Relaxed structures from a DFT study of interstitial H in amorphous In-Si oxide (In:Si = 5:1)

They can include metastable forms and reference structures, such as a clean host or a free molecule. Learned potentials proposed many of the starting structures, and made any amorphous part.

A periodic cell (HIn50O95Si10, charge +1), relaxed in r2SCAN:
156
Lattice="12.6906 0 0 0 12.6906 0 0 0 12.6906" pbc="T T T"
O 9.02 6.763 0.013
O 6.088 2.205 0.143
Si 6.386 10.353 0.126
O 7.447 11.591 0.131
In 3.277 11.975 0.207
O 11.698 10.572 0.285
In 7.751 3.739 0.381
In 10.676 8.206 0.484
O 9.931 3.488 0.629
O 11.796 6.466 0.731
O 9.096 9.437 0.674
O 3.375 1.301 0.765
In 1.814 2.882 0.808
Si 4.366 6.932 0.848
In 7.586 7.995 0.941
O 10.171 0.067 1.083
Si 2.508 9.334 1.243
O 0.55 4.41 1.253
O 3.835 8.436 1.261
In 12.31 12.463 1.316
In 1.187 6.384 1.38
O 5.884 6.776 1.433
O 3.323 5.942 1.62
O 6.433 9.698 1.608
O 0.593 1.512 1.895
In 11.232 4.564 1.873
O 1.241 8.528 1.894
O 2.631 10.815 1.883
O 8.133 1.458 2.118
O 7.104 4.256 2.253
Si 9.217 0.299 2.397
O 4.962 12.28 2.522
In 4.327 1.63 2.604
O 10.73 8.449 2.61
O 2.874 3.316 2.729
O 8.451 7.06 2.698
O 8.489 11.641 2.995
In 12.469 9.383 3.135
O 12.53 11.387 3.057
In 6.506 11.025 3.232
In 6.711 6.025 3.365
Si 9.885 7.313 3.445
O 10.802 5.97 3.47
In 3.231 5.247 3.624
O 10.235 0.542 3.667
In 7.397 2.719 3.671
O 12.115 3.63 3.7
O 1.354 6.215 3.715
In 1.241 2.364 3.755
In 3.385 11.472 3.771
O 4.839 9.899 3.902
O 2.86 0.913 4.112
O 5.548 1.983 4.203
O 9.205 3.55 4.18
O 5.14 4.959 4.252
O 3.706 7.601 4.506
In 10.784 2.263 4.605
O 6.382 7.865 4.588
Si 4.947 8.598 4.843
O 1.868 10.362 4.795
O 9.521 7.962 4.892
In 12.497 5.383 4.988
O 12.483 8.421 4.96
O 12.674 1.2 5.096
In 0.137 11.786 5.063
In 9.138 11.795 5.104
In 1.816 7.969 5.24
O 7.296 10.822 5.289
O 1.538 3.788 5.553
O 7.521 5.758 5.606
O 10.928 10.916 5.601
In 4.229 1.345 5.837
O 4.165 11.871 5.753
O 8.607 0.949 5.905
O 7.216 3.115 6.144
In 9.159 4.484 6.065
In 7.797 7.771 6.204
In 10.886 8.884 6.25
In 5.735 4.764 6.261
O 10.932 5.676 6.332
O 4.991 9.125 6.42
O 10.747 2.92 6.583
O 1.029 6.504 6.62
Si 7.438 1.633 6.813
In 0.662 2.182 6.845
In 5.875 11.186 6.794
O 6.106 0.703 6.894
O 4.117 5.969 6.904
In 2.68 10.787 6.857
O 4.466 3.192 6.997
O 0.827 11.657 7.02
O 2.559 1.336 7.208
O 2.416 8.756 7.184
In 2.269 4.957 7.303
O 9.219 8.542 7.508
In 4.242 7.764 7.973
In 10.22 1.629 8.102
O 0.403 3.953 8.083
O 6.515 7.406 8.097
O 11.821 9.408 8.133
O 9.944 12.225 8.088
O 9.032 4.753 8.174
O 12.28 1.133 8.326
O 8.085 1.856 8.329
In 11.119 4.997 8.348
In 11.929 11.589 8.292
H 6.725 6.513 8.422
In 0.87 7.923 8.419
O 3.96 11.543 8.38
Si 4.63 3.485 8.614
O 6.821 10.493 8.558
O 6.006 4.353 8.723
In 3.172 0.693 9.041
O 3.231 4.194 9.07
O 11.909 6.795 9.114
O 2.669 6.844 9.302
In 10.324 8.448 9.405
In 8.394 11.807 9.377
O 4.713 2.144 9.535
In 7.873 3.721 9.527
O 10.689 2.927 9.741
In 7.13 8.762 9.778
O 4.753 8.964 9.755
In 0.125 2.818 9.854
O 1.474 9.298 9.889
O 8.606 7.295 10.097
In 5.085 11.119 10.089
O 6.62 12.529 10.213
O 1.529 1.251 10.27
O 9.137 10.05 10.282
O 12.518 11.76 10.314
O 10.322 5.452 10.796
O 0.632 4.495 10.886
In 2.623 5.279 10.881
In 3.047 8.282 10.918
O 3.832 0.061 10.97
O 9.349 0.151 11.147
Si 0.516 0.3 11.133
Si 8.921 6.13 11.213
O 11.518 8.375 11.24
O 8.211 2.564 11.285
O 7.676 5.072 11.272
In 12.232 6.237 11.275
In 0.288 9.951 11.433
O 12.188 1.42 11.739
In 4.386 2.068 11.673
In 10.224 2.114 11.703
O 6.77 9.084 11.842
In 7.304 0.753 11.916
O 4.226 6.752 11.925
O 3.112 3.628 12.035
O 1.522 6.864 11.954
O 4.931 10.815 12.272
In 9.623 11.089 12.308
O 2.254 9.705 12.362
O 1.19 12.262 12.419

A periodic cell (HIn50O95Si10, charge +1), relaxed in HSE06:
156
Lattice="12.6906 0 0 0 12.6906 0 0 0 12.6906" pbc="T T T"
O 8.979 6.777 0.007
O 6.124 2.22 0.087
Si 6.382 10.376 0.111
O 7.436 11.611 0.118
In 3.286 12.008 0.215
O 11.697 10.608 0.26
In 7.767 3.734 0.362
In 10.641 8.168 0.458
O 9.941 3.478 0.622
O 11.797 6.462 0.707
O 9.099 9.434 0.661
O 3.419 1.322 0.801
In 1.838 2.892 0.843
Si 4.357 6.949 0.842
In 7.569 8.021 0.94
O 10.185 0.07 1.102
O 0.563 4.42 1.244
Si 2.507 9.347 1.237
O 3.828 8.445 1.26
In 12.32 12.47 1.316
In 1.181 6.395 1.352
O 5.872 6.795 1.431
O 3.312 5.959 1.612
O 6.433 9.723 1.593
In 11.247 4.556 1.843
O 0.633 1.501 1.903
O 1.244 8.538 1.893
O 2.661 10.824 1.876
O 8.138 1.461 2.121
O 7.124 4.263 2.236
Si 9.219 0.306 2.399
O 10.727 8.422 2.584
O 4.972 12.29 2.59
In 4.311 1.621 2.659
O 8.433 7.075 2.698
O 2.866 3.32 2.76
O 12.527 11.374 3.049
O 8.486 11.651 2.987
In 12.444 9.377 3.1
In 6.512 11.023 3.231
In 6.706 6.026 3.345
O 10.792 5.948 3.423
Si 9.883 7.293 3.428
In 7.399 2.723 3.643
In 3.228 5.264 3.6
O 10.218 0.552 3.678
O 12.117 3.606 3.676
O 1.354 6.21 3.718
In 1.245 2.345 3.77
In 3.405 11.459 3.796
O 4.862 9.891 3.92
O 2.879 0.916 4.151
O 5.552 2.024 4.217
O 9.193 3.513 4.204
O 5.128 4.996 4.239
O 3.689 7.622 4.531
In 10.797 2.261 4.605
O 6.373 7.84 4.627
O 1.885 10.406 4.814
O 9.544 7.931 4.883
Si 4.947 8.594 4.866
In 12.518 5.339 4.961
O 12.498 8.487 4.952
O 12.687 1.185 5.096
In 0.128 11.767 5.058
In 9.129 11.811 5.085
In 1.803 7.977 5.255
O 7.296 10.845 5.269
O 1.51 3.778 5.564
O 7.523 5.725 5.614
O 10.904 10.925 5.579
O 4.175 11.864 5.793
O 8.607 0.922 5.947
In 4.247 1.334 5.868
In 9.149 4.439 6.074
O 7.216 3.107 6.168
In 5.724 4.753 6.238
In 7.821 7.715 6.203
In 10.88 8.915 6.23
O 10.947 5.61 6.273
O 4.983 9.128 6.435
O 10.743 2.88 6.58
O 1.031 6.505 6.622
Si 7.442 1.627 6.831
In 0.671 2.156 6.849
In 5.897 11.171 6.778
O 6.112 0.694 6.907
O 4.12 5.959 6.914
In 2.667 10.804 6.878
O 4.481 3.194 7.006
O 0.802 11.643 7.012
O 2.571 1.347 7.228
O 2.403 8.77 7.189
In 2.267 4.956 7.291
O 9.236 8.504 7.481
In 4.23 7.764 7.97
In 10.225 1.621 8.115
O 0.404 3.937 8.075
O 6.505 7.407 8.103
O 11.803 9.409 8.125
O 9.967 12.227 8.142
O 9.089 4.726 8.174
O 12.289 1.134 8.327
O 8.094 1.864 8.34
In 11.166 5.004 8.279
In 11.942 11.591 8.314
H 6.682 6.514 8.434
In 0.864 7.924 8.418
O 3.885 11.557 8.438
O 6.817 10.485 8.544
Si 4.64 3.506 8.618
O 6.021 4.356 8.734
In 3.171 0.724 9.071
O 3.24 4.221 9.057
O 11.899 6.793 9.093
O 2.669 6.855 9.301
In 10.313 8.441 9.392
In 8.402 11.773 9.381
In 7.894 3.729 9.518
O 4.699 2.176 9.551
In 0.117 2.815 9.85
O 10.704 2.893 9.759
In 7.109 8.761 9.777
O 4.737 8.975 9.754
O 1.443 9.265 9.904
O 8.588 7.299 10.092
In 5.068 11.13 10.085
O 6.63 12.498 10.196
O 1.519 1.265 10.281
O 9.129 10.029 10.273
O 12.562 11.753 10.316
O 0.621 4.506 10.847
O 10.313 5.474 10.819
In 2.604 5.275 10.869
In 3.035 8.28 10.911
O 3.852 0.109 10.999
Si 0.524 0.3 11.147
O 9.342 0.135 11.161
Si 8.908 6.139 11.208
O 11.502 8.37 11.235
O 8.237 2.566 11.267
O 7.681 5.064 11.266
In 12.223 6.235 11.252
In 0.273 9.939 11.436
In 4.394 2.101 11.692
In 10.228 2.1 11.7
O 12.177 1.39 11.757
O 6.762 9.106 11.834
In 7.308 0.758 11.866
O 1.512 6.848 11.939
O 4.212 6.767 11.925
O 3.088 3.629 12.034
O 4.924 10.836 12.267
In 9.623 11.097 12.327
O 2.235 9.694 12.359
O 1.212 12.282 12.432

A periodic cell (HIn50O95Si10, net moment 1 μB), relaxed in r2SCAN:
156
Lattice="12.6906 0 0 0 12.6906 0 0 0 12.6906" pbc="T T T"
O 9.034 6.761 0.036
O 6.087 2.16 0.141
Si 6.46 10.37 0.057
O 7.506 11.616 0.08
In 3.329 11.972 0.216
In 7.711 3.819 0.349
O 11.771 10.565 0.348
In 10.695 8.216 0.502
O 9.912 3.542 0.62
O 9.127 9.461 0.642
O 3.377 1.316 0.745
In 1.833 2.9 0.807
O 11.812 6.473 0.755
Si 4.388 6.968 0.861
In 7.613 8.023 0.929
O 10.225 0.055 1.128
O 0.551 4.413 1.244
Si 2.508 9.348 1.248
O 3.841 8.462 1.281
In 1.209 6.38 1.393
In 12.365 12.467 1.353
O 5.904 6.82 1.453
O 6.476 9.726 1.547
O 3.352 5.962 1.628
O 0.612 1.537 1.906
In 11.227 4.585 1.882
O 1.245 8.535 1.896
O 2.618 10.833 1.883
O 8.163 1.45 2.145
O 7.126 4.288 2.261
Si 9.24 0.287 2.419
O 4.953 12.289 2.458
In 4.346 1.648 2.578
O 10.712 8.472 2.636
O 2.896 3.342 2.725
O 8.447 7.096 2.708
O 8.509 11.623 2.997
In 12.462 9.402 3.122
O 12.561 11.403 3.1
In 6.514 11.053 3.194
In 6.726 6.062 3.408
O 10.793 5.99 3.482
Si 9.871 7.335 3.477
In 3.276 5.275 3.641
O 10.243 0.523 3.702
In 7.412 2.74 3.671
O 12.114 3.633 3.691
O 1.37 6.201 3.71
In 1.26 2.38 3.762
O 4.854 9.917 3.82
In 3.398 11.496 3.763
O 2.881 0.935 4.089
O 5.576 1.958 4.175
O 9.231 3.547 4.174
O 5.171 4.966 4.287
O 3.697 7.64 4.461
In 10.8 2.254 4.611
O 6.36 7.893 4.649
Si 4.93 8.65 4.814
O 1.899 10.375 4.805
O 9.496 7.958 4.931
In 12.501 5.376 4.985
O 12.491 8.446 4.952
O 0.002 1.187 5.095
In 0.157 11.767 5.115
In 9.138 11.805 5.135
In 1.813 7.957 5.238
O 7.272 10.886 5.283
O 1.513 3.766 5.547
O 7.548 5.756 5.566
O 10.93 10.912 5.615
O 4.189 11.908 5.733
In 4.245 1.362 5.823
O 8.614 0.973 5.915
O 7.214 3.138 6.13
In 9.176 4.491 6.052
In 5.766 4.835 6.339
O 10.946 5.673 6.332
In 7.763 7.731 6.328
In 10.885 8.874 6.257
O 4.844 9.252 6.358
O 10.775 2.913 6.584
O 1.009 6.49 6.599
Si 7.447 1.665 6.82
In 0.652 2.168 6.85
O 4.038 5.956 6.816
In 2.735 10.748 6.834
In 5.891 11.21 6.825
O 6.118 0.73 6.913
O 4.452 3.198 6.959
O 0.866 11.633 7.069
O 2.559 1.337 7.204
O 2.4 8.726 7.186
In 2.246 4.939 7.286
O 9.261 8.546 7.552
O 6.402 7.432 7.94
In 4.268 7.735 7.901
In 10.216 1.642 8.116
O 0.408 3.951 8.08
O 11.862 9.403 8.12
O 9.946 12.243 8.068
O 9.047 4.784 8.151
O 12.281 1.129 8.347
O 8.097 1.926 8.325
In 11.928 11.576 8.325
In 11.126 5.009 8.356
In 0.875 7.918 8.419
O 4.023 11.528 8.357
Si 4.597 3.442 8.582
O 6.864 10.442 8.606
O 5.963 4.314 8.694
In 3.161 0.644 9.023
O 3.208 4.161 9.049
O 11.932 6.793 9.128
O 2.681 6.825 9.297
In 10.357 8.498 9.434
In 8.454 11.733 9.412
O 4.687 2.107 9.508
In 7.843 3.809 9.496
O 10.717 2.983 9.721
In 6.891 8.515 9.654
O 4.705 8.966 9.739
In 0.148 2.817 9.849
O 1.472 9.288 9.898
In 5.149 11.116 10.081
O 8.63 7.424 10.153
O 6.681 12.541 10.177
O 1.564 1.266 10.28
O 9.605 10.271 10.332
O 12.568 11.777 10.336
O 10.315 5.499 10.788
O 0.639 4.493 10.894
In 2.628 5.272 10.855
In 3.039 8.272 10.911
O 3.849 0.034 10.956
Si 0.543 0.329 11.154
O 9.382 0.262 11.181
O 7.659 5.171 11.22
Si 8.927 6.199 11.206
O 8.192 2.663 11.265
In 12.247 6.238 11.288
O 11.573 8.349 11.276
In 0.298 9.959 11.442
In 4.391 2.05 11.647
O 12.203 1.461 11.717
In 10.229 2.208 11.681
O 6.851 9.13 11.738
In 7.359 0.792 11.871
O 4.264 6.795 11.937
O 3.144 3.641 12.027
O 1.551 6.846 11.966
O 4.982 10.82 12.247
In 9.718 11.147 12.323
O 2.271 9.715 12.364
O 1.221 12.309 12.446
H 5.53 4.513 12.653

A periodic cell (HIn50O95Si10, net moment 1 μB), relaxed in HSE06:
156
Lattice="12.6906 0 0 0 12.6906 0 0 0 12.6906" pbc="T T T"
O 8.995 6.781 0.034
O 6.132 2.197 0.075
Si 6.458 10.397 0.052
O 7.504 11.637 0.073
In 3.325 11.999 0.209
In 7.738 3.81 0.331
O 11.776 10.594 0.324
In 10.665 8.182 0.484
O 9.933 3.533 0.609
O 9.136 9.462 0.644
O 11.814 6.468 0.734
O 3.426 1.329 0.774
In 1.853 2.901 0.837
Si 4.383 6.994 0.866
In 7.601 8.052 0.941
O 10.241 0.041 1.154
O 0.567 4.418 1.233
Si 2.505 9.365 1.244
O 3.834 8.48 1.293
In 1.206 6.388 1.366
In 12.376 12.461 1.358
O 5.895 6.847 1.463
O 6.479 9.756 1.542
O 3.344 5.984 1.622
O 0.648 1.518 1.91
In 11.248 4.577 1.855
O 1.245 8.544 1.893
O 2.64 10.849 1.874
O 8.175 1.45 2.14
O 7.141 4.296 2.234
Si 9.244 0.288 2.425
O 4.968 12.298 2.536
In 4.327 1.635 2.631
O 10.717 8.442 2.619
O 2.886 3.34 2.747
O 8.436 7.106 2.713
O 8.501 11.636 3.004
In 12.447 9.387 3.103
O 12.553 11.382 3.096
In 6.517 11.046 3.21
O 10.787 5.967 3.445
In 6.726 6.062 3.397
Si 9.873 7.313 3.469
In 7.413 2.743 3.632
In 3.271 5.284 3.613
O 10.226 0.534 3.718
O 12.114 3.609 3.668
O 1.37 6.193 3.71
In 1.261 2.358 3.773
O 4.868 9.905 3.842
In 3.414 11.482 3.785
O 2.895 0.936 4.124
O 5.578 2.004 4.184
O 9.214 3.516 4.198
O 5.159 4.998 4.269
O 3.682 7.653 4.492
In 10.807 2.256 4.611
O 6.352 7.874 4.681
Si 4.929 8.643 4.84
O 1.912 10.413 4.822
O 9.518 7.924 4.929
In 12.519 5.335 4.962
O 12.507 8.5 4.956
O 0.011 1.171 5.095
In 0.144 11.748 5.111
In 9.125 11.816 5.125
In 1.804 7.957 5.256
O 7.269 10.9 5.281
O 1.493 3.749 5.549
O 7.542 5.733 5.576
O 10.905 10.919 5.605
In 4.263 1.348 5.846
O 4.195 11.9 5.764
O 8.613 0.946 5.96
In 9.163 4.457 6.06
O 7.213 3.128 6.152
In 10.876 8.898 6.245
In 5.752 4.812 6.31
O 10.963 5.605 6.286
In 7.765 7.691 6.345
O 4.844 9.248 6.378
O 10.76 2.879 6.579
O 1.014 6.482 6.599
Si 7.448 1.659 6.838
O 4.045 5.94 6.831
In 5.899 11.196 6.824
O 6.12 0.722 6.926
In 0.667 2.135 6.851
In 2.722 10.76 6.853
O 4.46 3.193 6.965
O 0.842 11.618 7.061
O 2.573 1.334 7.218
O 2.391 8.734 7.193
In 2.247 4.927 7.266
O 9.272 8.514 7.535
In 4.263 7.727 7.903
O 6.395 7.45 7.952
In 10.216 1.633 8.12
O 0.416 3.926 8.065
O 11.845 9.401 8.117
O 9.964 12.243 8.122
O 9.086 4.772 8.151
O 12.283 1.125 8.34
O 8.103 1.933 8.336
In 11.163 5.001 8.302
In 11.936 11.575 8.341
In 0.87 7.913 8.42
O 3.982 11.537 8.395
Si 4.606 3.46 8.584
O 6.859 10.442 8.604
O 5.976 4.313 8.694
In 3.175 0.669 9.043
O 3.215 4.183 9.034
O 11.923 6.784 9.107
O 2.685 6.833 9.301
In 10.343 8.493 9.426
In 8.461 11.706 9.423
O 4.678 2.136 9.523
In 7.859 3.819 9.485
O 10.733 2.97 9.716
In 6.863 8.524 9.663
O 4.693 8.977 9.746
In 0.144 2.806 9.836
O 1.446 9.252 9.914
In 5.143 11.128 10.083
O 8.605 7.434 10.153
O 6.697 12.518 10.173
O 1.557 1.263 10.268
O 9.607 10.26 10.344
O 12.599 11.765 10.336
O 0.615 4.503 10.845
In 2.595 5.259 10.835
O 10.299 5.525 10.809
In 3.03 8.267 10.908
O 3.868 0.076 10.976
Si 0.548 0.328 11.152
O 9.386 0.256 11.204
O 8.227 2.671 11.242
O 7.659 5.165 11.223
Si 8.907 6.212 11.206
In 12.232 6.237 11.267
O 11.557 8.341 11.274
In 0.283 9.944 11.441
O 12.2 1.451 11.703
In 4.403 2.081 11.664
In 10.24 2.205 11.664
O 6.843 9.155 11.74
In 7.373 0.802 11.837
O 4.26 6.827 11.948
O 3.104 3.629 12.012
O 1.543 6.824 11.95
O 4.981 10.85 12.249
In 9.72 11.149 12.335
O 2.255 9.708 12.361
H 5.473 4.637 12.532
O 1.234 12.335 12.451

A periodic cell (HIn50O95Si10, charge -1), relaxed in r2SCAN:
156
Lattice="12.6906 0 0 0 12.6906 0 0 0 12.6906" pbc="T T T"
In 6.882 4.051 0.085
Si 6.455 10.345 0.106
O 7.536 11.555 0.183
In 3.274 11.946 0.16
O 5.87 1.968 0.45
O 11.832 10.457 0.413
In 10.735 8.228 0.489
O 3.279 1.25 0.744
O 11.861 6.498 0.729
O 9.152 9.444 0.665
In 1.779 2.834 0.814
O 10.121 3.417 0.753
Si 4.413 6.969 0.843
In 7.654 7.999 0.92
O 10.294 12.573 1.212
O 0.625 4.436 1.272
O 3.885 8.463 1.29
Si 2.554 9.352 1.26
In 1.251 6.393 1.367
O 5.939 6.774 1.397
In 12.41 12.422 1.374
O 3.385 5.962 1.615
O 6.476 9.661 1.582
In 11.301 4.583 1.876
O 1.3 8.528 1.91
O 2.636 10.841 1.89
O 8.158 1.234 2.013
O 0.58 1.511 1.953
O 7.085 4.311 2.123
Si 9.273 0.149 2.449
In 4.478 1.629 2.443
O 5.036 12.259 2.502
O 10.732 8.444 2.632
O 2.94 3.317 2.692
O 8.468 7.064 2.708
In 12.474 9.395 3.073
O 12.542 11.392 3.143
O 8.57 11.5 3.084
In 6.557 10.995 3.232
In 7.478 2.702 3.394
In 6.741 6.036 3.397
O 10.827 5.975 3.486
Si 9.894 7.311 3.476
In 3.271 5.236 3.618
O 12.181 3.638 3.711
O 1.389 6.212 3.715
O 10.183 0.525 3.755
In 1.334 2.364 3.774
O 4.868 9.905 3.838
In 3.451 11.518 3.763
O 2.967 0.951 4.054
O 5.666 1.995 4.093
O 9.204 3.499 4.135
O 5.171 4.984 4.281
O 3.713 7.64 4.48
In 10.845 2.266 4.555
O 6.377 7.891 4.647
Si 4.946 8.643 4.834
O 1.945 10.407 4.813
O 9.523 7.956 4.922
O 12.518 8.512 4.946
In 12.516 5.37 4.996
O 0.041 1.183 5.085
In 0.201 11.758 5.143
In 1.827 7.96 5.229
In 9.139 11.814 5.235
O 7.287 10.87 5.353
O 7.564 5.753 5.547
O 1.562 3.78 5.551
O 10.957 10.974 5.731
O 4.221 11.918 5.739
In 4.287 1.38 5.767
O 8.632 0.97 6.023
In 9.156 4.438 6.038
O 7.237 3.16 6.227
In 10.905 8.893 6.248
In 5.78 4.813 6.328
O 10.928 5.657 6.316
In 7.788 7.728 6.32
O 4.864 9.255 6.375
O 10.764 2.906 6.53
O 1.01 6.499 6.59
In 0.666 2.179 6.848
O 4.072 5.961 6.837
In 2.768 10.753 6.838
O 6.103 0.752 6.921
Si 7.437 1.679 6.87
O 4.449 3.192 6.942
In 5.896 11.23 6.873
O 0.896 11.632 7.104
O 2.569 1.33 7.159
O 2.415 8.729 7.182
In 2.255 4.958 7.288
O 9.274 8.592 7.528
In 4.3 7.741 7.915
O 6.445 7.498 7.953
In 10.188 1.666 8.078
O 0.377 3.949 8.071
O 9.041 4.738 8.144
O 11.877 9.434 8.117
O 9.905 12.272 8.154
O 12.244 1.143 8.305
In 11.895 11.607 8.291
O 8.062 1.881 8.405
In 11.103 5.054 8.358
In 0.892 7.943 8.42
O 4.05 11.539 8.366
Si 4.592 3.431 8.572
O 5.955 4.298 8.682
O 6.863 10.572 8.704
In 3.132 0.647 8.995
O 3.201 4.159 9.029
O 11.939 6.835 9.096
O 2.69 6.827 9.289
In 10.361 8.605 9.424
O 4.656 2.096 9.501
In 7.825 3.782 9.519
In 8.419 11.927 9.559
O 10.633 2.962 9.737
In 6.919 8.592 9.665
O 4.725 8.996 9.741
In 0.078 2.82 9.86
O 1.503 9.309 9.903
O 8.684 7.517 10.131
In 5.175 11.191 10.124
O 1.5 1.224 10.21
O 12.479 11.763 10.332
O 9.56 10.353 10.363
O 6.664 12.641 10.431
O 10.328 5.521 10.728
O 0.592 4.538 10.825
In 2.61 5.244 10.844
O 3.797 0.03 10.939
In 3.067 8.274 10.899
Si 0.474 0.329 11.117
O 7.646 5.297 11.063
Si 8.951 6.248 11.146
O 11.578 8.385 11.241
O 9.346 0.347 11.346
In 12.249 6.281 11.255
O 8.002 2.741 11.432
In 0.324 9.973 11.443
O 12.171 1.485 11.677
In 4.376 2.057 11.658
In 10.145 2.328 11.746
H 5.363 4.184 11.832
O 6.846 9.12 11.769
O 2.954 3.519 11.94
O 4.27 6.81 11.924
O 1.572 6.855 11.94
In 7.38 0.825 12.224
O 4.995 10.837 12.286
O 2.311 9.723 12.374
In 9.727 11.134 12.352
O 1.157 12.282 12.403
O 9.071 6.775 12.676

A periodic cell (HIn50O95Si10, charge -1), relaxed in HSE06:
156
Lattice="12.6906 0 0 0 12.6906 0 0 0 12.6906" pbc="T T T"
In 6.885 4.034 0.075
Si 6.457 10.366 0.091
O 7.533 11.575 0.155
In 3.28 11.966 0.163
O 5.898 1.956 0.377
O 11.822 10.498 0.372
In 10.714 8.207 0.472
O 10.177 3.404 0.735
O 11.867 6.5 0.71
O 9.161 9.448 0.663
O 3.31 1.265 0.77
In 1.801 2.848 0.842
Si 4.416 7.011 0.862
In 7.648 8.027 0.93
O 10.299 12.586 1.222
O 0.65 4.453 1.281
In 1.254 6.409 1.336
O 3.873 8.49 1.328
Si 2.543 9.371 1.261
O 5.932 6.822 1.435
In 12.412 12.426 1.373
O 3.38 5.993 1.611
O 6.484 9.696 1.57
In 11.327 4.578 1.856
O 1.288 8.541 1.903
O 2.647 10.859 1.884
O 8.17 1.259 2.037
O 0.613 1.502 1.952
O 7.092 4.322 2.112
Si 9.274 0.169 2.453
In 4.451 1.616 2.495
O 10.743 8.424 2.617
O 5.035 12.268 2.553
O 2.929 3.318 2.717
O 8.467 7.072 2.711
In 12.465 9.382 3.08
O 12.546 11.373 3.127
O 8.561 11.524 3.079
In 6.557 11.002 3.235
In 7.475 2.716 3.375
In 6.743 6.045 3.392
O 10.834 5.96 3.45
Si 9.904 7.294 3.466
In 3.276 5.244 3.585
O 12.18 3.614 3.697
O 1.402 6.204 3.73
O 10.183 0.531 3.763
In 1.33 2.346 3.786
In 3.457 11.507 3.782
O 4.887 9.907 3.861
O 2.978 0.955 4.081
O 5.662 2.033 4.094
O 9.189 3.476 4.16
O 5.162 5.019 4.271
O 3.707 7.663 4.509
In 10.843 2.268 4.56
O 6.377 7.884 4.681
O 1.945 10.449 4.824
O 9.549 7.923 4.92
Si 4.951 8.647 4.858
In 12.535 5.334 4.974
O 12.537 8.54 4.958
O 0.046 1.171 5.089
In 0.178 11.749 5.131
In 9.126 11.826 5.213
In 1.824 7.941 5.25
O 7.277 10.9 5.34
O 1.534 3.755 5.564
O 7.559 5.734 5.557
O 10.93 10.965 5.687
In 4.292 1.368 5.79
O 4.217 11.914 5.764
In 9.148 4.41 6.045
O 8.621 0.946 6.053
O 7.229 3.153 6.241
In 10.899 8.913 6.237
In 5.768 4.798 6.307
O 10.947 5.595 6.271
In 7.794 7.69 6.336
O 4.866 9.257 6.395
O 10.746 2.867 6.532
O 1.017 6.482 6.597
O 4.073 5.944 6.848
In 2.745 10.765 6.848
O 6.1 0.747 6.931
Si 7.434 1.674 6.884
In 0.666 2.15 6.858
O 4.453 3.186 6.948
In 5.897 11.22 6.866
O 0.865 11.623 7.089
O 2.572 1.329 7.178
O 2.406 8.736 7.185
In 2.256 4.936 7.266
O 9.289 8.554 7.513
In 4.293 7.731 7.911
O 6.435 7.497 7.957
In 10.182 1.654 8.093
O 0.372 3.925 8.071
O 9.085 4.733 8.139
O 11.862 9.433 8.114
O 9.927 12.266 8.182
O 12.242 1.14 8.313
In 11.142 5.057 8.302
In 11.907 11.606 8.315
O 8.066 1.897 8.407
In 0.894 7.936 8.423
O 4.012 11.545 8.389
Si 4.599 3.442 8.573
O 5.965 4.293 8.683
O 6.857 10.544 8.685
In 3.142 0.665 9.013
O 3.203 4.17 9.012
O 11.943 6.827 9.079
O 2.696 6.828 9.294
In 10.357 8.594 9.418
O 4.644 2.12 9.518
In 7.848 3.799 9.506
In 8.433 11.865 9.547
In 6.886 8.578 9.669
O 4.713 8.997 9.738
O 10.623 2.935 9.751
In 0.05 2.803 9.858
O 1.486 9.271 9.92
O 8.666 7.533 10.127
In 5.163 11.185 10.112
O 1.504 1.235 10.212
O 12.539 11.751 10.327
O 9.595 10.346 10.372
O 6.68 12.598 10.372
O 10.317 5.55 10.733
O 0.564 4.529 10.8
In 2.565 5.222 10.813
In 3.063 8.262 10.9
O 3.813 0.053 10.953
O 7.65 5.296 11.047
Si 0.494 0.329 11.12
Si 8.937 6.263 11.138
In 12.234 6.272 11.242
O 11.574 8.372 11.24
O 9.341 0.336 11.34
O 8.016 2.752 11.414
In 0.314 9.959 11.44
O 12.163 1.462 11.659
In 4.362 2.072 11.67
In 10.142 2.308 11.746
O 6.845 9.139 11.762
O 2.94 3.525 11.941
H 5.339 4.268 11.922
O 1.571 6.822 11.919
O 4.288 6.876 11.95
In 7.368 0.82 12.128
O 4.994 10.857 12.277
O 2.297 9.714 12.375
In 9.73 11.143 12.362
O 1.176 12.309 12.416
O 9.04 6.797 12.667
